Relaxed point defects in ZnSc2Sb3Ni3 (Imm2)

Each is one defect in a periodic cell, named by the atoms that it adds and removes. Nearby atoms may have rearranged, and its site needn't be the most stable one. Unless it was free, the lattice is the bulk crystal's, which may come from another functional.

One Sc vacancy (Ni18Sb18Sc11Zn6), relaxed in r2SCAN+rVV10:
53
Lattice="-6.3718 -6.3912 -3.0046 -8.4957 0 6.0091 -4.2478 12.7823 0" pbc="T T T"
Zn -6.376 -6.362 -3.002
Sb -8.448 -0.046 -2.969
Ni -6.37 -4.332 -1.505
Ni -10.612 -0.007 -1.458
Ni -6.365 0.02 -1.453
Ni -10.614 4.321 -1.523
Ni -6.365 4.32 -1.534
Sb -6.373 -2.117 -0.081
Sc -8.502 -4.254 -0.005
Sb -10.633 -2.103 -0.002
Zn -12.762 -0.019 0.02
Zn -8.48 -0.019 -0.017
Zn -4.215 0.035 -0.017
Sb -10.617 2.099 -0.005
Sb -6.365 2.111 -0.009
Sb -2.068 2.164 -0.007
Sc -12.746 4.251 -0.005
Sc -8.493 4.253 0.006
Sc -4.234 4.256 0
Sb -14.872 6.392 0.028
Sb -10.617 6.39 0.045
Sb -6.369 6.389 0.036
Sc -8.491 8.537 -0.003
Sc -4.236 8.521 0.001
Sb -6.36 10.683 0
Ni -12.746 -2.084 1.481
Ni -8.495 -2.086 1.459
Ni -12.746 2.069 1.477
Ni -8.486 2.077 1.46
Ni -4.244 2.083 1.466
Ni -17.008 6.403 1.542
Ni -12.748 6.381 1.547
Ni -8.508 10.713 1.456
Ni -8.495 6.378 1.56
Sb -12.798 -4.23 3
Sc -10.63 -2.137 3.015
Sb -12.781 -0.038 3.04
Sb -8.5 -0.006 3.02
Sc -14.865 2.135 2.992
Sc -10.619 2.127 3.007
Sc -6.385 2.133 3.009
Sb -16.989 4.291 2.996
Sb -12.743 4.29 2.998
Sb -8.497 4.273 3.044
Zn -14.921 6.44 2.998
Zn -10.611 6.366 3.024
Sb -12.743 8.489 3.001
Sb -8.5 8.505 2.995
Sc -10.627 10.646 2.979
Ni -10.621 0.013 4.549
Ni -10.623 4.305 4.478
Ni -14.874 8.471 4.479
Ni -10.619 8.455 4.482

One Ni vacancy (Ni17Sb18Sc12Zn6), relaxed in r2SCAN+rVV10:
53
Lattice="-6.3718 -6.3912 -3.0046 -8.4957 0 6.0091 -4.2478 12.7823 0" pbc="T T T"
Sb -8.481 -0.01 -2.979
Ni -10.616 0.002 -1.459
Ni -6.368 0.018 -1.473
Ni -10.625 4.337 -1.546
Ni -6.373 4.321 -1.526
Sc -8.378 -4.238 -0.067
Sc -8.616 8.54 -0.068
Sb -10.609 -2.117 -0.003
Sb -6.371 -2.037 0.036
Zn -8.5 0.007 -0.006
Zn -4.249 0.016 0.001
Sb -10.619 2.111 -0.007
Sb -6.373 2.118 -0.004
Sb -2.143 2.105 -0.016
Sc -12.744 4.258 0
Sc -8.497 4.263 0.007
Sc -4.253 4.267 0.002
Sb -14.853 6.411 0.041
Sb -6.386 6.411 0.039
Sc -4.243 8.527 -0.008
Sb -6.396 10.651 -0.005
Sb -10.621 6.374 0.065
Ni -12.744 -2.082 1.48
Ni -8.504 -2.089 1.481
Ni -12.744 2.077 1.47
Ni -8.496 2.084 1.476
Ni -4.244 2.082 1.488
Ni -12.754 6.393 1.548
Ni -8.487 10.708 1.487
Ni -17.004 6.39 1.552
Ni -8.49 6.387 1.554
Sb -12.731 -4.285 2.989
Sc -10.616 -2.134 3.006
Sb -12.756 -0.012 3.03
Sb -8.502 0 3.02
Sc -14.864 2.138 2.996
Sc -10.625 2.134 3.004
Sc -6.37 2.134 3.003
Sb -16.986 4.278 3.001
Sb -12.744 4.289 3.005
Sb -8.496 4.287 3.028
Zn -14.868 6.399 3.005
Zn -10.62 6.371 3.007
Zn -6.366 6.381 3.003
Sb -12.745 8.497 2.984
Sb -8.494 8.501 2.98
Sc -10.618 10.652 3.018
Sc -14.866 -2.233 3.093
Ni -10.614 4.303 4.489
Ni -14.873 8.469 4.486
Ni -10.618 8.462 4.468
Ni -10.613 -0.008 4.558
Zn -8.504 -0.009 5.986

One Zn vacancy (Ni18Sb18Sc12Zn5), relaxed in r2SCAN+rVV10:
53
Lattice="-6.3718 -6.3912 -3.0046 -8.4957 0 6.0091 -4.2478 12.7823 0" pbc="T T T"
Sb -8.499 0 -2.975
Ni -6.367 -4.248 -1.488
Ni -10.612 -0.01 -1.458
Ni -6.387 0.008 -1.461
Ni -10.615 4.252 -1.487
Ni -6.369 4.315 -1.535
Sc -8.485 -4.248 -0.008
Sb -10.62 -2.11 -0.001
Sb -6.372 -2.09 0.004
Zn -4.254 -0.001 -0.007
Sb -10.619 2.091 0.007
Sb -6.373 2.106 -0.001
Sb -2.085 2.064 -0.001
Sc -4.228 4.235 -0.006
Sc -12.733 4.253 -0.012
Sc -8.498 4.252 -0.008
Sb -14.849 6.394 0.016
Sb -10.609 6.397 -0.032
Sb -6.364 6.387 0.032
Sc -8.478 8.545 -0.01
Sc -4.245 8.538 -0.002
Sb -6.333 10.715 -0.003
Zn -8.502 -0.004 0.051
Ni -12.749 -2.078 1.469
Ni -8.5 -2.067 1.488
Ni -12.752 2.077 1.471
Ni -8.495 2.061 1.486
Ni -4.241 2.077 1.465
Ni -16.923 6.391 1.511
Ni -12.733 6.393 1.535
Ni -8.496 6.392 1.536
Ni -8.488 10.71 1.468
Sb -12.776 -4.321 3.005
Sc -14.874 -2.151 3
Sc -10.638 -2.15 3.013
Sb -12.77 0.004 3.018
Sc -10.619 2.133 3.016
Sc -6.377 2.131 3.014
Sc -14.891 2.159 3.001
Sb -17.025 4.324 3.004
Sb -12.743 4.287 2.994
Sb -8.498 4.284 2.994
Zn -14.871 6.392 3
Zn -10.617 6.392 2.954
Zn -6.374 6.389 2.996
Sb -12.743 8.498 2.997
Sb -8.497 8.499 2.994
Sc -10.624 10.649 3.014
Sb -8.503 -0.005 3.119
Ni -10.701 -0.004 4.511
Ni -10.62 4.321 4.471
Ni -14.866 8.462 4.473
Ni -10.62 8.462 4.471

One Sb vacancy (Ni18Sb17Sc12Zn6), relaxed in r2SCAN+rVV10:
53
Lattice="-6.3718 -6.3912 -3.0046 -8.4957 0 6.0091 -4.2478 12.7823 0" pbc="T T T"
Zn -10.623 6.385 -2.942
Ni -6.374 -4.355 -1.497
Ni -10.618 0.012 -1.465
Ni -6.377 -0.013 -1.459
Ni -10.627 4.344 -1.494
Ni -6.357 4.315 -1.536
Sc -8.498 -4.283 0.027
Sb -10.612 -2.108 -0.004
Sb -6.38 -2.137 0.004
Zn -8.495 -0.001 -0.045
Zn -4.255 -0.006 0
Sb -10.613 2.136 0.009
Sb -6.378 2.103 -0.007
Sb -2.131 2.069 0.019
Sc -12.776 4.245 0.015
Sc -8.494 4.28 0.023
Sc -4.238 4.255 -0.006
Sb -6.357 6.394 0.008
Sc -8.499 8.5 0.016
Sc -4.241 8.55 0.007
Sb -6.378 10.673 0.004
Zn -12.673 -0.008 0.059
Zn -10.635 6.379 0.065
Ni -12.751 -2.085 1.474
Ni -8.496 -2.077 1.473
Ni -12.749 2.062 1.465
Ni -8.499 2.072 1.471
Ni -4.265 2.088 1.477
Ni -16.98 6.399 1.535
Ni -12.897 6.381 1.537
Ni -8.349 6.389 1.549
Ni -8.507 10.691 1.464
Sb -12.754 -4.292 3.01
Sc -14.878 -2.16 3.012
Sc -10.601 -2.161 3
Sb -12.744 -0.011 3.049
Sb -8.497 -0.003 3.043
Sb -4.269 0 2.994
Sc -14.852 2.147 2.997
Sc -10.623 2.134 3.013
Sc -6.4 2.16 3.006
Sb -16.999 4.312 3.02
Sb -12.69 4.324 2.997
Sb -8.551 4.332 3.008
Sb -12.689 8.441 3.003
Sb -8.55 8.452 3.005
Sc -10.625 10.633 3.013
Zn -14.927 6.393 3.05
Ni -10.62 4.227 4.548
Ni -14.854 8.472 4.47
Ni -10.617 -0.017 4.55
Ni -10.618 8.55 4.55
Sb -10.616 6.394 5.971
